Relaxed structures from a DFT study of gaseous SiF3(SH); name: trifluoro(sulfanyl)silane

They can include metastable forms and fragments. An ion may have rearranged or come apart. Learned potentials proposed many of the starting structures.

The neutral form of SiF3(SH) (3 F, 1 H, 1 S and 1 Si atoms, singlet), relaxed in ωB97X-D3(BJ):
6
pbc="F F F"
Si -0.062 -0.375 0.282
F 1.047 -1.311 -0.342
F -1.295 -1.265 0.699
F 0.572 0.249 1.587
S -0.741 1.076 -1.054
H 0.478 1.626 -1.171

The cation of SiF3(SH) (3 F, 1 H, 1 S and 1 Si atoms, charge +1, doublet), relaxed in ωB97X-D3(BJ):
6
pbc="F F F"
Si -0.054 -0.454 0.441
F 0.959 -1.374 -0.287
F -1.39 -1.13 0.828
F 0.565 0.455 1.533
S -0.668 1.018 -1.157
H 0.588 1.485 -1.359

The anion of SiF3(SH) (3 F, 1 H, 1 S and 1 Si atoms, charge -1, doublet), relaxed in ωB97X-D3(BJ):
6
pbc="F F F"
Si -0.332 0.137 0.274
F 0.073 1.604 -0.258
F 0.705 -0.071 1.491
F -1.704 0.452 1.071
S -0.443 -1.326 -1.084
H 1.702 -0.797 -1.493
